Relaxed surfaces of Ag2HgGeTe4 (I-4)

Miller indices refer to the conventional cell with roughly a = 6.5 Å, c = 12.8 Å. A slab's termination, or an adsorbate's site, needn't be the most stable one. Unless it was free, the lattice is the bulk crystal's, which may come from another functional.

A (001) slab with AgGeHg2Te4 beyond the crystal's formula (Ag3Ge2Hg3Te8), relaxed in r2SCAN+rVV10:
16
Lattice="6.3795 0 0 0 6.3795 0 0 0 26.8568" pbc="T T F"
Hg 0 0 8.575
Te 4.663 1.996 8.691
Te 1.717 4.384 8.691
Ag 3.19 0 10.09
Ge 0 3.19 10.426
Te 1.578 1.522 11.788
Te 4.802 4.858 11.788
Ag 0 0 13.428
Hg 3.19 3.19 13.428
Te 4.858 1.578 15.069
Te 1.522 4.802 15.069
Ge 3.19 0 16.431
Ag 0 3.19 16.767
Te 1.996 1.717 18.166
Te 4.384 4.663 18.166
Hg 0 0 18.282

A (001) slab with Ag3GeTe4 beyond the crystal's formula (Ag5Ge2HgTe8), relaxed in r2SCAN+rVV10:
16
Lattice="6.3795 0 0 0 6.3795 0 0 0 26.8568" pbc="T T F"
Ag 0 0 8.803
Te 4.391 1.687 8.781
Te 1.989 4.692 8.781
Ag 0 3.19 10.111
Ge 3.19 0 10.345
Te 1.648 1.579 11.812
Te 4.731 4.8 11.812
Hg 0 0 13.428
Ag 3.19 3.19 13.428
Te 4.8 1.648 15.044
Te 1.579 4.731 15.044
Ge 0 3.19 16.511
Ag 3.19 0 16.746
Ag 0 0 18.054
Te 1.687 1.989 18.076
Te 4.692 4.391 18.076

A (001) slab with AgGeTe6 beyond the crystal's formula (Ag3Ge2HgTe10), relaxed in r2SCAN+rVV10:
16
Lattice="6.3795 0 0 0 6.3795 0 0 0 30.1057" pbc="T T F"
Te 2.053 2.301 9.571
Te 1.605 5.435 10.124
Te 4.562 1.592 10.464
Ag 0.329 3.278 11.719
Ge 3.115 0.038 12.027
Te 4.633 4.669 13.241
Te 1.561 1.525 13.572
Ag 2.968 3.394 15.034
Hg 6.082 6.259 15.01
Te 4.625 1.728 16.539
Te 1.445 4.849 16.77
Ge 6.315 3.133 18.022
Ag 3.459 6.263 18.367
Te 1.385 1.611 19.625
Te 4.779 4.119 19.907
Te 5.263 0.856 20.485

A (001) slab with AgGeTe4 beyond the crystal's formula (Ag3Ge2HgTe8), relaxed in r2SCAN+rVV10:
14
Lattice="6.3795 0 0 0 6.3795 0 0 0 23.608" pbc="T T F"
Te 5.337 0.942 7.134
Te 1.042 5.438 7.134
Ge 3.19 0 8.636
Ag 0 3.19 8.628
Te 1.734 1.621 10.165
Te 4.645 4.758 10.165
Hg 0 0 11.804
Ag 3.19 3.19 11.804
Te 4.758 1.734 13.443
Te 1.621 4.645 13.443
Ag 3.19 0 14.98
Ge 0 3.19 14.972
Te 0.942 1.042 16.474
Te 5.438 5.337 16.474

A (001) slab with AgGe2Hg3Te8 beyond the crystal's formula (Ag3Ge3Hg4Te12), relaxed in r2SCAN+rVV10:
22
Lattice="6.3795 0 0 0 6.3795 0 0 0 33.0852" pbc="T T F"
Hg 0 0 8.867
Te 4.651 1.983 9.034
Te 1.728 4.397 9.034
Ge 0 3.19 10.553
Te 1.515 1.499 11.816
Te 4.865 4.881 11.816
Hg 3.19 3.19 13.27
Ag 0 0 13.541
Te 4.708 1.542 15.058
Te 1.672 4.838 15.058
Ge 3.19 0 16.543
Ag 0 3.19 16.543
Te 1.648 1.518 18.028
Te 4.731 4.861 18.028
Ag 3.19 3.19 19.545
Hg 0 0 19.815
Te 4.689 1.675 21.269
Te 1.691 4.705 21.269
Ge 0 3.19 22.532
Te 1.207 1.462 24.051
Te 5.173 4.918 24.051
Hg 3.19 3.19 24.218
